Relaxed structures from a DFT study of gaseous chd; name: 1,3-cyclohexadiene

They can include metastable forms and fragments. An ion may have rearranged or come apart. Learned potentials proposed many of the starting structures.

The neutral form of the molecule with SMILES C1=CCCC=C1 (6 C and 8 H atoms, singlet), relaxed in ωB97X-D3(BJ):
14
pbc="F F F"
C 1.52 -0.094 0.37
C 0.839 -1.173 -0.045
C -0.561 -1.027 -0.595
C -1.304 0.143 0.059
C -0.427 1.369 0.164
C 0.899 1.242 0.326
H 2.551 -0.187 0.726
H 1.309 -2.163 -0.046
H -1.131 -1.96 -0.468
H -0.487 -0.856 -1.688
H -2.227 0.368 -0.498
H -1.621 -0.144 1.081
H -0.896 2.359 0.165
H 1.534 2.125 0.449

The cation of the molecule with SMILES C1=CCCC=C1 (6 C and 8 H atoms, charge +1, doublet), relaxed in ωB97X-D3(BJ):
14
pbc="F F F"
C 1.567 -0.038 0.305
C 0.848 -1.148 -0.117
C -0.58 -1.083 -0.495
C -1.31 0.189 -0.057
C -0.434 1.344 0.238
C 0.936 1.222 0.426
H 2.634 -0.133 0.526
H 1.369 -2.106 -0.23
H -1.099 -1.996 -0.158
H -0.589 -1.175 -1.603
H -2.093 0.485 -0.774
H -1.875 0.009 0.884
H -0.903 2.327 0.367
H 1.529 2.103 0.689

The neutral form of the molecule with SMILES [CH]1C=CC=CC1 (6 C and 7 H atoms, doublet), relaxed in ωB97X-D3(BJ):
13
pbc="F F F"
C 1.206 -0.617 0.156
C 1.158 0.651 0.661
C -0.025 1.437 0.583
C -1.186 0.892 -0.035
C -1.189 -0.371 -0.556
C 0.022 -1.257 -0.51
H 2.128 -1.202 0.228
H 2.048 1.075 1.137
H -0.043 2.449 0.993
H -2.094 1.501 -0.093
H -2.094 -0.768 -1.026
H -0.228 -2.212 -0.001
H 0.295 -1.578 -1.538

The cation of the molecule with SMILES [CH]1C=CC=CC1 (6 C and 7 H atoms, charge +1, singlet), relaxed in ωB97X-D3(BJ):
13
pbc="F F F"
C 1.204 -0.619 0.153
C 1.173 0.653 0.662
C -0.024 1.397 0.563
C -1.2 0.894 -0.039
C -1.187 -0.376 -0.555
C 0.021 -1.209 -0.488
H 2.116 -1.224 0.215
H 2.052 1.095 1.138
H -0.043 2.413 0.974
H -2.097 1.515 -0.088
H -2.08 -0.797 -1.028
H -0.222 -2.178 0.003
H 0.288 -1.564 -1.509

The anion of the molecule with SMILES [CH]1C=CC=CC1 (6 C and 7 H atoms, charge -1, singlet), relaxed in ωB97X-D3(BJ):
13
pbc="F F F"
C 0.979 -0.908 -0.269
C 1.343 0.141 0.54
C 0.415 1.142 0.96
C -0.81 1.187 0.227
C -1.219 0.158 -0.587
C -0.496 -1.173 -0.504
H 1.731 -1.606 -0.661
H 2.404 0.256 0.813
H 0.751 2.008 1.54
H -1.409 2.11 0.255
H -2.115 0.258 -1.214
H -0.923 -1.806 0.325
H -0.651 -1.768 -1.426
